Relaxed structures: Fm-3m NaBr(110) on R3m InGaZnO4(11-20)

6 cells of NaBr(110) on 3 of InGaZnO4(11-20), with [001] along [4-40-1]; the film is strained by +2.8% and −2.5% in the plane and −0.7% along its normal. The learned potential PET-MAD placed the film on the substrate, for up to three pairs of terminations. DFT then relaxed up to 6 Å on each side of the interface, with the rest of the substrate held and the rest of the film rigid, and the same atoms of each slab alone.

The interface (54 Br, 33 Ga, 33 In, 54 Na, 132 O and 33 Zn atoms), relaxed in r2SCAN+rVV10:
339
Lattice="7.6439 8.5737 0 -9.5549 8.5737 0 0 0 50.4" pbc="T T F"
O -1.844 4.18 7.28
O -7.63 7.833 7.31
O -1.897 7.833 7.31
O 3.836 7.833 7.31
O -5.666 12.754 7.28
O 0.067 12.754 7.28
O 0.313 2.14 7.391
O -3.95 5.733 7.423
O 1.783 5.733 7.423
O -3.509 10.713 7.391
O 2.224 10.713 7.391
O -2.039 14.306 7.423
In -3.798 3.436 7.538
In 1.935 3.436 7.538
In -1.887 12.01 7.538
Ga -2.104 6.018 7.552
Ga 3.629 6.018 7.552
Zn -9.189 8.854 7.649
Zn -3.456 8.854 7.649
Zn 2.277 8.854 7.649
Ga -0.193 14.592 7.552
O -4.706 8.067 8.919
O 1.027 8.067 8.919
O 6.76 8.067 8.919
Zn -6.638 8.566 8.933
Zn -0.905 8.566 8.933
Zn 4.828 8.566 8.933
In -0.932 3.05 8.952
Ga -4.809 6.088 9.033
Ga 0.924 6.088 9.033
O -6.641 10.573 8.951
O -0.909 10.573 8.951
O 4.824 10.573 8.951
In -4.754 11.623 8.952
In 0.979 11.623 8.952
Ga -2.898 14.662 9.033
O -6.696 6.097 9.096
O -0.962 6.097 9.096
O 4.77 6.097 9.096
O 0.88 4.138 9.265
O -2.942 12.712 9.265
O 2.791 12.712 9.265
O -7.597 8.072 10.645
O -1.864 8.072 10.645
O 3.869 8.072 10.645
O -0.022 1.94 10.681
In 1.912 2.963 10.708
O -1.945 4.095 10.675
Ga -1.917 6.053 10.712
Ga 3.816 6.053 10.712
O -3.817 6.177 10.69
O 1.916 6.177 10.69
Zn -3.801 8.552 10.701
Zn 1.932 8.552 10.701
O -3.844 10.513 10.681
O 1.889 10.513 10.681
In -1.91 11.536 10.708
In 3.823 11.536 10.708
O -5.767 12.669 10.675
O -0.034 12.669 10.675
Ga -0.006 14.627 10.712
O -1.906 14.751 10.69
Zn -1.89 17.125 10.701
In -0.956 3.033 12.337
O 0.955 4.107 12.337
O -6.688 6.074 12.337
Ga -4.777 6.055 12.337
O -0.956 6.074 12.337
Ga 0.955 6.055 12.337
O 4.777 6.074 12.337
O -4.777 8.024 12.337
O 0.955 8.024 12.337
O 6.688 8.024 12.337
Zn -6.688 8.58 12.337
Zn -0.956 8.58 12.337
Zn 4.777 8.58 12.337
O -6.688 10.547 12.337
O -0.956 10.547 12.337
O 4.777 10.547 12.337
In -4.777 11.607 12.337
In 0.955 11.607 12.337
O -2.867 12.68 12.337
O 2.866 12.68 12.337
Ga -2.867 14.629 12.337
Zn 0 0.006 13.992
O 0 1.974 13.992
In 1.911 3.033 13.992
O -1.911 4.107 13.992
O -3.822 6.074 13.992
Ga -1.911 6.055 13.992
O 1.911 6.074 13.992
Ga 3.822 6.055 13.992
O -7.644 8.024 13.992
O -1.911 8.024 13.992
O 3.822 8.024 13.992
Zn -3.822 8.58 13.992
Zn 1.911 8.58 13.992
O -3.822 10.547 13.992
O 1.911 10.547 13.992
In -1.911 11.607 13.992
In 3.822 11.607 13.992
O -5.733 12.68 13.992
O 0 12.68 13.992
O -1.911 14.647 13.992
Ga 0 14.629 13.992
In -0.956 3.033 15.647
O 0.955 4.107 15.647
O -6.688 6.074 15.647
Ga -4.777 6.055 15.647
O -0.956 6.074 15.647
Ga 0.955 6.055 15.647
O 4.777 6.074 15.647
O -4.777 8.024 15.647
O 0.955 8.024 15.647
O 6.688 8.024 15.647
Zn -6.688 8.58 15.647
Zn -0.956 8.58 15.647
Zn 4.777 8.58 15.647
O -6.688 10.547 15.647
O -0.956 10.547 15.647
O 4.777 10.547 15.647
In -4.777 11.607 15.647
In 0.955 11.607 15.647
O -2.867 12.68 15.647
O 2.866 12.68 15.647
Ga -2.867 14.629 15.647
Zn 0 0.006 17.302
O 0 1.974 17.302
In 1.911 3.033 17.302
O -1.911 4.107 17.302
O -3.822 6.074 17.302
Ga -1.911 6.055 17.302
O 1.911 6.074 17.302
Ga 3.822 6.055 17.302
O -7.644 8.024 17.302
O -1.911 8.024 17.302
O 3.822 8.024 17.302
Zn -3.822 8.58 17.302
Zn 1.911 8.58 17.302
O -3.822 10.547 17.302
O 1.911 10.547 17.302
In -1.911 11.607 17.302
In 3.822 11.607 17.302
O -5.733 12.68 17.302
O 0 12.68 17.302
O -1.911 14.647 17.302
Ga 0 14.629 17.302
In -0.956 3.033 18.957
O 0.955 4.107 18.957
O -6.688 6.074 18.957
Ga -4.777 6.055 18.957
O -0.956 6.074 18.957
Ga 0.955 6.055 18.957
O 4.777 6.074 18.957
O -4.777 8.024 18.957
O 0.955 8.024 18.957
O 6.688 8.024 18.957
Zn -6.688 8.58 18.957
Zn -0.956 8.58 18.957
Zn 4.777 8.58 18.957
O -6.688 10.547 18.957
O -0.956 10.547 18.957
O 4.777 10.547 18.957
In -4.777 11.607 18.957
In 0.955 11.607 18.957
O -2.867 12.68 18.957
O 2.866 12.68 18.957
Ga -2.867 14.629 18.957
O -0.009 1.954 20.598
In 1.918 2.987 20.593
O -1.933 4.113 20.611
Ga -1.879 6.066 20.631
Ga 3.8 6.052 20.606
O -3.787 6.195 20.59
O 1.883 6.167 20.648
O 3.833 8.042 20.608
O -7.631 8.07 20.628
Zn -3.777 8.544 20.607
Zn 1.893 8.531 20.65
Zn -9.549 8.569 20.562
O -3.84 10.505 20.603
O 1.878 10.503 20.608
In -1.911 11.533 20.596
In 3.815 11.535 20.555
O -5.765 12.664 20.61
O -0.033 12.672 20.615
Ga -0.014 14.627 20.564
O -1.905 14.72 20.591
O -1.831 8.062 20.677
O 2.779 12.741 21.97
O 0.912 4.128 22.112
O -2.919 12.683 22.062
Ga -4.765 6.101 22.243
O 4.758 6.051 22.229
O -6.668 6.163 22.158
Ga -2.923 14.628 22.229
In -0.939 3.044 22.266
O -0.964 6.065 22.306
O 6.681 8.034 22.273
Zn -6.625 8.565 22.292
Zn 4.738 8.582 22.313
O -6.681 10.542 22.343
O 4.795 10.577 22.27
In -4.755 11.594 22.31
In 0.978 11.62 22.285
Ga 0.944 6.097 22.353
O -4.709 8.058 22.373
O 0.99 8.076 22.442
Zn -0.948 8.588 22.413
O -0.914 10.604 22.402
Zn -9.277 8.787 23.486
In -3.794 3.442 23.649
Ga -0.165 14.597 23.663
In 1.93 3.346 23.803
O -3.89 5.697 23.839
O 3.753 7.898 23.841
In -1.88 12.01 23.82
O -1.985 14.333 23.805
O 0.197 2.046 23.86
Ga -2.042 5.998 23.923
Ga 3.735 6.027 23.886
Zn -3.664 8.79 23.862
Zn 2.128 8.861 23.888
O -3.575 10.71 23.912
O 2.203 10.811 23.924
O -1.836 4.055 23.977
O 1.832 5.734 23.969
O -7.671 7.854 23.972
O -1.945 7.886 24.014
O -5.662 12.675 23.951
O 0.173 12.806 23.97
Na -1.006 2.78 25.688
Na 1.201 11.824 25.734
Na -4.658 11.633 25.823
Na -7.429 8.47 26.056
Na -1.53 8.675 26.114
Na 1.559 6.055 26.187
Br 4.701 6.107 26.287
Br -4.641 8.452 26.27
Br 1.37 8.912 26.366
Br 1.853 2.827 26.534
Br -1.334 5.722 26.473
Br -1.621 11.703 26.505
Br 5.674 10.292 28.24
Br 2.262 12.894 28.252
Na 3.699 8.063 28.397
Na -3.469 6.557 28.473
Na -2.747 13.832 28.463
Br -0.714 15.991 28.456
Na -0.114 3.867 28.824
Na 0.358 10.739 28.805
Br -4.593 11.661 28.772
Br 1.766 5.946 28.917
Br -1.557 8.684 28.898
Na -6.379 9.558 28.876
Na 7.173 8.804 30.541
Na 3.968 11.595 30.465
Na 0.798 14.433 30.543
Br 5.303 6.699 30.571
Br 2.128 9.463 30.635
Br -1.136 12.381 30.638
Br 1.435 2.339 30.71
Na 3.412 4.515 30.703
Br -1.85 5.168 30.657
Na 0.123 7.329 30.742
Br -4.942 7.962 30.684
Na -3.062 10.215 30.714
Na -0.162 3.764 32.743
Br 1.749 5.908 32.743
Na -3.347 6.622 32.743
Na 3.66 8.051 32.743
Br -1.436 8.766 32.743
Na -6.532 9.48 32.743
Br 5.571 10.195 32.743
Na 0.475 10.909 32.743
Br -4.621 11.624 32.743
Br 2.386 13.053 32.743
Na -2.71 13.767 32.743
Br -0.799 15.911 32.743
Br 1.431 2.336 34.812
Na 3.342 4.479 34.812
Br -1.754 5.194 34.812
Br 5.253 6.622 34.812
Na 0.157 7.337 34.812
Br -4.939 8.051 34.812
Na 7.164 8.766 34.812
Br 2.068 9.48 34.812
Na -3.028 10.195 34.812
Na 3.979 11.624 34.812
Br -1.117 12.338 34.812
Na 0.794 14.482 34.812
Na -0.162 3.764 36.88
Br 1.749 5.908 36.88
Na -3.347 6.622 36.88
Na 3.66 8.051 36.88
Br -1.436 8.766 36.88
Na -6.532 9.48 36.88
Br 5.571 10.195 36.88
Na 0.475 10.909 36.88
Br -4.621 11.624 36.88
Br 2.386 13.053 36.88
Na -2.71 13.767 36.88
Br -0.799 15.911 36.88
Na 3.34 4.481 38.91
Na 0.155 7.339 38.91
Na 7.162 8.768 38.91
Na -3.03 10.197 38.91
Na 3.977 11.626 38.91
Na 0.792 14.483 38.91
Br 1.432 2.335 38.967
Br -1.753 5.192 38.967
Br 5.254 6.622 38.967
Br -4.938 8.05 38.967
Br 2.069 9.479 38.967
Br -1.116 12.337 38.967
Br 1.748 5.91 40.978
Br -1.437 8.768 40.978
Br 5.57 10.197 40.978
Br -4.622 11.626 40.978
Br 2.385 13.055 40.978
Br -0.8 15.912 40.978
Na -0.159 3.763 41.133
Na -3.344 6.621 41.133
Na 3.663 8.05 41.133
Na -6.529 9.479 41.133
Na 0.478 10.908 41.133
Na -2.707 13.766 41.133
Na 3.338 4.482 42.883
Na 0.153 7.34 42.883
Na 7.16 8.769 42.883
Na -3.032 10.198 42.883
Na 3.975 11.627 42.883
Na 0.79 14.485 42.883
Br 1.435 2.332 43.133
Br -1.75 5.19 43.133
Br 5.257 6.619 43.133
Br -4.935 8.048 43.133
Br 2.072 9.477 43.133
Br -1.113 12.335 43.133

The strained slab of Fm-3m NaBr(110) alone (54 Br and 54 Na atoms), relaxed in r2SCAN+rVV10:
108
Lattice="7.6439 8.5737 0 -9.5549 8.5737 0 0 0 30.24" pbc="T T F"
Br 1.439 2.323 6.799
Br -1.746 5.184 6.798
Br 5.26 6.609 6.802
Br -4.931 8.041 6.802
Br 2.078 9.469 6.802
Br -1.107 12.328 6.801
Na 3.343 4.473 7.049
Na 0.159 7.333 7.047
Na 7.163 8.759 7.048
Na -3.025 10.19 7.049
Na 3.98 11.619 7.046
Na 0.796 14.477 7.047
Na -0.155 3.756 8.796
Na -3.339 6.614 8.801
Na 3.667 8.042 8.803
Na -6.526 9.472 8.801
Na 0.483 10.902 8.803
Na -2.703 13.759 8.801
Br 1.753 5.901 8.953
Br -1.431 8.761 8.955
Br 5.575 10.189 8.954
Br -4.617 11.617 8.954
Br 2.39 13.047 8.954
Br -0.794 15.904 8.954
Br 1.438 2.328 10.969
Na 3.347 4.473 11.022
Br -1.748 5.186 10.968
Br 5.26 6.613 10.968
Na 0.159 7.331 11.02
Br -4.933 8.042 10.971
Na 7.167 8.759 11.023
Br 2.074 9.472 10.968
Na -3.024 10.189 11.02
Na 3.981 11.618 11.02
Br -1.111 12.33 10.969
Na 0.796 14.475 11.019
Na -0.156 3.756 13.053
Br 1.755 5.9 13.053
Na -3.341 6.614 13.053
Na 3.666 8.043 13.053
Br -1.43 8.758 13.053
Na -6.526 9.472 13.053
Br 5.577 10.187 13.053
Na 0.481 10.901 13.053
Br -4.615 11.616 13.053
Br 2.392 13.045 13.053
Na -2.704 13.759 13.053
Br -0.793 15.902 13.053
Br 1.436 2.328 15.121
Na 3.347 4.471 15.121
Br -1.749 5.185 15.121
Br 5.258 6.614 15.121
Na 0.162 7.329 15.121
Br -4.934 8.043 15.121
Na 7.169 8.758 15.121
Br 2.073 9.472 15.121
Na -3.023 10.187 15.121
Na 3.984 11.616 15.121
Br -1.112 12.33 15.121
Na 0.799 14.474 15.121
Na -0.156 3.756 17.19
Br 1.755 5.9 17.19
Na -3.341 6.614 17.19
Na 3.666 8.043 17.19
Br -1.43 8.758 17.19
Na -6.526 9.472 17.19
Br 5.577 10.187 17.19
Na 0.481 10.901 17.19
Br -4.615 11.616 17.19
Br 2.392 13.045 17.19
Na -2.704 13.759 17.19
Br -0.793 15.902 17.19
Na 3.345 4.473 19.219
Na 0.16 7.331 19.219
Na 7.167 8.76 19.219
Na -3.025 10.188 19.219
Na 3.982 11.617 19.219
Na 0.797 14.475 19.219
Br 1.438 2.326 19.276
Br -1.747 5.184 19.276
Br 5.26 6.613 19.276
Br -4.932 8.042 19.276
Br 2.075 9.471 19.276
Br -1.11 12.329 19.276
Br 1.754 5.902 21.288
Br -1.431 8.76 21.288
Br 5.576 10.189 21.288
Br -4.616 11.618 21.288
Br 2.391 13.046 21.288
Br -0.794 15.904 21.288
Na -0.154 3.755 21.442
Na -3.339 6.613 21.442
Na 3.668 8.042 21.442
Na -6.524 9.471 21.442
Na 0.483 10.9 21.442
Na -2.702 13.758 21.442
Na 3.343 4.474 23.192
Na 0.158 7.332 23.192
Na 7.165 8.761 23.192
Na -3.027 10.19 23.192
Na 3.98 11.619 23.192
Na 0.795 14.477 23.192
Br 1.44 2.324 23.442
Br -1.745 5.182 23.442
Br 5.262 6.611 23.442
Br -4.93 8.04 23.442
Br 2.077 9.469 23.442
Br -1.108 12.327 23.442
